Relaxed surfaces of Ba2MnGe2O7 (P-421m)

Miller indices refer to the conventional cell with roughly a = 8.6 Å, c = 5.6 Å. A slab's termination, or an adsorbate's site, needn't be the most stable one. Unless it was free, the lattice is the bulk crystal's, which may come from another functional.

A (001) slab with CO added as an adsorbate (8 Ba, 1 C, 8 Ge, 4 Mn and 29 O atoms, net moment 0.2 μB), relaxed in r2SCAN with the first 15 atoms held:
50
Lattice="8.5095 0 0 0 8.5095 0 0 0 26.7694" pbc="T T F"
Ba 2.89 1.36 7.049
Ba 5.609 7.157 7.051
O 5.324 1.081 7.892
O 3.171 7.433 7.894
O 0.812 1.539 8.381
O 2.705 3.439 8.378
O 8.495 4.251 8.399
O 5.785 5.083 8.382
O 7.69 6.972 8.378
Ge 1.128 3.119 9.121
Ge 7.365 5.395 9.121
Mn 8.503 0.001 9.387
Mn 4.246 4.259 9.382
Ge 5.44 1.198 9.621
Ge 3.056 7.318 9.623
O 4.248 0.005 10.275
O 6.907 0.692 10.426
O 4.935 2.666 10.425
O 3.562 5.852 10.431
O 1.589 7.823 10.43
O 1.126 3.126 10.854
O 7.371 5.394 10.854
Ba 7.089 2.852 12.097
Ba 1.407 5.665 12.103
Ba 2.835 1.413 12.168
Ba 5.656 7.104 12.168
O 5.374 1.147 13.38
O 3.119 7.378 13.385
O 5.835 4.946 13.844
O 0.681 1.587 13.859
O 2.65 3.56 13.86
O 7.8 6.926 13.875
O 8.5 4.26 13.982
Ge 1.174 3.065 14.662
Ge 7.304 5.44 14.66
Mn 8.501 0.001 14.891
Mn 4.243 4.259 14.886
Ge 5.385 1.152 15.114
Ge 3.113 7.371 15.12
O 4.259 0 15.829
O 6.977 0.847 15.831
O 1.528 7.7 15.841
O 5.064 2.725 15.859
O 3.427 5.795 15.856
O 1.049 3.178 16.384
O 7.414 5.316 16.382
Ba 7.135 2.897 17.269
Ba 1.339 5.611 17.259
C 8.487 4.574 20.066
O 7.849 4.186 20.931

A (001) slab with H2O added as an adsorbate (8 Ba, 8 Ge, 2 H, 4 Mn and 29 O atoms), relaxed in r2SCAN with the first 15 atoms held:
51
Lattice="8.5095 0 0 0 8.5095 0 0 0 26.7694" pbc="T T F"
Ba 2.89 1.36 7.049
Ba 5.609 7.157 7.051
O 5.324 1.081 7.892
O 3.171 7.433 7.894
O 0.812 1.539 8.381
O 2.705 3.439 8.378
O 8.495 4.251 8.399
O 5.785 5.083 8.382
O 7.69 6.972 8.378
Ge 1.128 3.119 9.121
Ge 7.365 5.395 9.121
Mn 8.503 0.001 9.387
Mn 4.246 4.259 9.382
Ge 5.44 1.198 9.621
Ge 3.056 7.318 9.623
O 4.256 8.507 10.275
O 6.908 0.697 10.43
O 4.932 2.664 10.426
O 3.562 5.854 10.435
O 1.592 7.829 10.43
O 1.116 3.126 10.853
O 7.36 5.394 10.855
Ba 7.083 2.854 12.1
Ba 1.399 5.674 12.099
Ba 2.848 1.426 12.151
Ba 5.65 7.092 12.184
O 5.359 1.138 13.387
O 3.048 7.412 13.437
O 2.696 3.626 13.792
O 7.848 6.879 13.839
O 0.754 1.611 13.871
O 5.844 4.963 13.87
O 8.501 4.23 13.982
Ge 1.249 3.11 14.62
Ge 7.327 5.425 14.671
Mn 8.496 0 14.812
Mn 4.252 4.289 14.945
Ge 5.372 1.161 15.122
Ge 3.074 7.415 15.168
O 6.95 0.779 15.82
O 4.207 0.058 15.86
O 5.11 2.734 15.881
O 3.373 5.834 15.898
O 1.511 7.777 15.958
O 1.217 3.265 16.353
O 7.476 5.286 16.392
H 1.254 0.408 17.296
Ba 7.233 2.766 17.254
Ba 1.334 5.661 17.304
H 1.407 1.898 17.404
O 1.049 1.14 17.925

A (001) slab with H2O added as an adsorbate (8 Ba, 8 Ge, 2 H, 4 Mn and 29 O atoms), relaxed in r2SCAN with the first 15 atoms held:
51
Lattice="8.5095 0 0 0 8.5095 0 0 0 26.7694" pbc="T T F"
Ba 2.89 1.36 7.049
Ba 5.609 7.157 7.051
O 5.324 1.081 7.892
O 3.171 7.433 7.894
O 0.812 1.539 8.381
O 2.705 3.439 8.378
O 8.495 4.251 8.399
O 5.785 5.083 8.382
O 7.69 6.972 8.378
Ge 1.128 3.119 9.121
Ge 7.365 5.395 9.121
Mn 8.503 0.001 9.387
Mn 4.246 4.259 9.382
Ge 5.44 1.198 9.621
Ge 3.056 7.318 9.623
O 4.248 0.004 10.275
O 6.906 0.693 10.428
O 4.932 2.663 10.43
O 3.564 5.854 10.434
O 1.59 7.823 10.431
O 1.128 3.127 10.853
O 7.368 5.391 10.854
Ba 7.094 2.849 12.099
Ba 1.402 5.667 12.102
Ba 2.855 1.435 12.166
Ba 5.64 7.082 12.167
O 5.423 1.101 13.416
O 3.074 7.417 13.416
O 0.689 1.64 13.817
O 7.807 6.876 13.82
O 2.68 3.578 13.855
O 5.812 4.94 13.856
O 8.501 4.258 13.984
Mn 8.507 0.003 14.718
Ge 1.203 3.094 14.654
Ge 7.29 5.421 14.654
Mn 4.247 4.256 14.975
Ge 5.417 1.111 15.148
Ge 3.085 7.403 15.149
O 6.986 0.708 15.886
O 5.159 2.698 15.881
O 3.335 5.814 15.88
O 1.519 7.814 15.889
O 4.26 8.503 15.868
O 1.088 3.207 16.378
O 7.406 5.309 16.379
Ba 7.232 2.811 17.277
Ba 1.262 5.709 17.275
H 0.742 0.086 17.409
H 7.755 8.443 17.4
O 8.5 0.007 18.036

A (001) slab (8 Ba, 8 Ge, 4 Mn and 28 O atoms), relaxed in r2SCAN with the first 15 atoms held:
48
Lattice="8.5095 0 0 0 8.5095 0 0 0 26.7694" pbc="T T F"
Ba 2.89 1.36 7.049
Ba 5.609 7.157 7.051
O 5.324 1.081 7.892
O 3.171 7.433 7.894
O 0.812 1.539 8.381
O 2.705 3.439 8.378
O 8.495 4.251 8.399
O 5.785 5.083 8.382
O 7.69 6.972 8.378
Ge 1.128 3.119 9.121
Ge 7.365 5.395 9.121
Mn 8.503 0.001 9.387
Mn 4.246 4.259 9.382
Ge 5.44 1.198 9.621
Ge 3.056 7.318 9.623
O 4.248 0.005 10.275
O 6.905 0.691 10.429
O 4.935 2.664 10.428
O 3.563 5.854 10.433
O 1.591 7.824 10.432
O 1.125 3.124 10.854
O 7.371 5.393 10.854
Ba 7.091 2.849 12.1
Ba 1.405 5.668 12.102
Ba 2.835 1.412 12.166
Ba 5.661 7.105 12.164
O 5.381 1.139 13.411
O 3.114 7.382 13.414
O 0.68 1.598 13.841
O 2.652 3.57 13.837
O 5.845 4.948 13.835
O 7.818 6.918 13.837
O 8.502 4.257 13.992
Ge 1.187 3.065 14.646
Ge 7.31 5.452 14.645
Mn 8.5 0.004 14.888
Mn 4.248 4.263 14.88
Ge 5.383 1.144 15.144
Ge 3.108 7.379 15.147
O 4.241 0.012 15.866
O 6.959 0.824 15.888
O 5.068 2.724 15.884
O 3.431 5.801 15.889
O 1.531 7.695 15.892
O 1.071 3.182 16.375
O 7.426 5.337 16.374
Ba 7.145 2.902 17.217
Ba 1.352 5.616 17.22
